Relaxed structures: P63/mmc Zr(0001) on F-43m BP(111)B

4 cells of Zr(0001) on 4 of BP(111)B, with [1-210] along [10-1]; the film is strained by −1.1% and −1.1% in the plane and +0.8% along its normal. The learned potential PET-MAD placed the film on the substrate, for up to three pairs of terminations. DFT then relaxed up to 6 Å on each side of the interface, with the rest of the substrate held and the rest of the film rigid, and the same atoms of each slab alone.

The strained slab of P63/mmc Zr(0001) alone (20 Zr atoms), relaxed in r2SCAN+rVV10:
20
Lattice="6.4021 0 0 -3.201 5.5444 0 0 0 24" pbc="T T F"
Zr 3.17 0.004 6.931
Zr 6.377 0 6.929
Zr 1.576 2.777 6.929
Zr 4.772 2.772 6.931
Zr -0.014 1.846 9.35
Zr 3.185 1.846 9.354
Zr -1.616 4.616 9.353
Zr 1.585 4.62 9.351
Zr 1.601 2.755 11.999
Zr 4.802 2.755 11.999
Zr 0 5.528 11.999
Zr 3.201 5.528 11.999
Zr 0.003 1.83 14.618
Zr 3.203 1.83 14.618
Zr -1.598 4.602 14.618
Zr 1.603 4.602 14.618
Zr 1.596 2.743 17.06
Zr 4.797 2.743 17.06
Zr -0.005 5.515 17.06
Zr 3.196 5.515 17.06

The interface (36 B, 36 P and 20 Zr atoms), relaxed in r2SCAN+rVV10:
92
Lattice="6.4021 0 0 -3.201 5.5444 0 0 0 48" pbc="T T F"
B 0.001 0.061 7.249
B -1.555 2.751 7.248
B 1.553 2.755 7.248
P 1.666 0.895 7.427
P 4.736 0.891 7.428
P -0.001 3.779 7.424
P 3.2 3.703 7.479
B 1.612 0.921 9.467
B 4.798 0.921 9.468
B 0.004 3.706 9.466
B 3.204 3.699 9.52
P 0.004 1.849 10.112
P 3.204 1.844 10.127
P -1.592 4.624 10.126
P 1.598 4.625 10.128
B 0 1.848 12.085
B 3.201 1.848 12.085
B -1.601 4.62 12.085
B 1.601 4.62 12.085
P 0 0 12.738
P 3.201 0 12.738
P -1.601 2.772 12.738
P 1.601 2.772 12.738
B 0 0 14.698
B 3.201 0 14.698
B -1.6 2.772 14.698
B 1.601 2.772 14.698
P 1.601 0.924 15.352
P 4.802 0.924 15.352
P 0 3.696 15.352
P 3.201 3.696 15.352
B 1.601 0.924 17.312
B 4.802 0.924 17.312
B 0 3.696 17.312
B 3.201 3.696 17.312
P 0 1.848 17.965
P 3.201 1.848 17.965
P -1.601 4.62 17.965
P 1.601 4.62 17.965
B 0 1.848 19.926
B 3.201 1.848 19.926
B -1.601 4.62 19.926
B 1.601 4.62 19.926
P 0 0 20.579
P 3.201 0 20.579
P -1.6 2.772 20.579
P 1.601 2.772 20.579
B 0 0 22.539
B 3.201 0 22.539
B -1.601 2.772 22.539
B 1.601 2.772 22.539
P 1.601 0.924 23.193
P 4.802 0.924 23.193
P 0 3.696 23.193
P 3.201 3.696 23.193
B 1.602 0.921 25.155
B 4.803 0.924 25.156
B -0.001 3.698 25.155
B 3.205 3.698 25.155
P 0.004 1.849 25.801
P 3.2 1.849 25.801
P -1.6 4.621 25.823
P 1.602 4.618 25.801
B 0.002 1.848 27.747
B 3.204 1.847 27.747
B 1.603 4.62 27.747
B -1.598 4.62 27.795
P 1.603 2.772 28.415
P 3.212 0.004 28.455
P 6.395 0.005 28.457
P 4.804 2.762 28.456
B 1.602 2.771 30.282
Zr -0.185 1.74 30.59
Zr 3.389 1.741 30.59
Zr 1.603 4.835 30.591
Zr -1.596 4.619 30.692
Zr 1.604 2.77 32.985
Zr 3.213 0.006 33.245
Zr 4.802 2.759 33.245
Zr -3.197 5.543 33.245
Zr 0.027 1.833 35.81
Zr 3.228 1.833 35.81
Zr -1.573 4.605 35.81
Zr 1.628 4.605 35.81
Zr -1.574 2.754 38.429
Zr 1.627 2.754 38.429
Zr -3.174 5.526 38.429
Zr 0.027 5.526 38.429
Zr 0.014 1.83 40.871
Zr 3.215 1.83 40.871
Zr -1.587 4.603 40.871
Zr 1.614 4.603 40.871

The slab of F-43m BP(111)B alone (36 B and 36 P atoms), relaxed in r2SCAN+rVV10:
72
Lattice="6.4021 0 0 -3.201 5.5444 0 0 0 35.84" pbc="T T F"
B 0.001 0.061 6.933
B -1.555 2.751 6.932
B 1.553 2.755 6.932
P 1.666 0.895 7.11
P 4.736 0.891 7.111
P -0.001 3.779 7.108
P 3.2 3.703 7.162
B 0.004 3.706 9.149
B 1.612 0.921 9.151
B 4.798 0.921 9.152
B 3.204 3.699 9.203
P 0.004 1.849 9.795
P 3.204 1.844 9.811
P -1.592 4.624 9.81
P 1.598 4.625 9.811
B 0 1.848 11.768
B 3.201 1.848 11.768
B -1.601 4.62 11.768
B 1.601 4.62 11.768
P 0 0 12.422
P 3.201 0 12.422
P -1.601 2.772 12.422
P 1.601 2.772 12.422
B 0 0 14.382
B 3.201 0 14.382
B -1.6 2.772 14.382
B 1.601 2.772 14.382
P 1.601 0.924 15.035
P 4.802 0.924 15.035
P 0 3.696 15.035
P 3.201 3.696 15.035
B 1.601 0.924 16.996
B 4.802 0.924 16.996
B 0 3.696 16.996
B 3.201 3.696 16.996
P 0 1.848 17.649
P 3.201 1.848 17.649
P -1.601 4.62 17.649
P 1.601 4.62 17.649
B 0 1.848 19.609
B 3.201 1.848 19.609
B -1.601 4.62 19.609
B 1.601 4.62 19.609
P 0 0 20.263
P 3.201 0 20.263
P -1.6 2.772 20.263
P 1.601 2.772 20.263
B 0 0 22.223
B 3.201 0 22.223
B -1.601 2.772 22.223
B 1.601 2.772 22.223
P 1.601 0.924 22.876
P 4.802 0.924 22.876
P 0 3.696 22.876
P 3.201 3.696 22.876
B 4.8 0.947 24.834
B -0.023 3.683 24.834
B 3.22 3.683 24.834
B 1.599 0.923 24.864
P 1.599 4.619 25.347
P 0 1.846 25.541
P 3.198 1.847 25.54
P -1.602 4.62 25.541
B 1.599 4.619 27.185
B -0.069 1.886 27.554
B 3.265 1.885 27.554
B -1.603 4.541 27.554
P 1.598 2.828 28.116
P 0.047 5.515 28.116
P 3.15 5.515 28.116
P 4.799 2.77 28.358
B 1.598 4.62 28.91
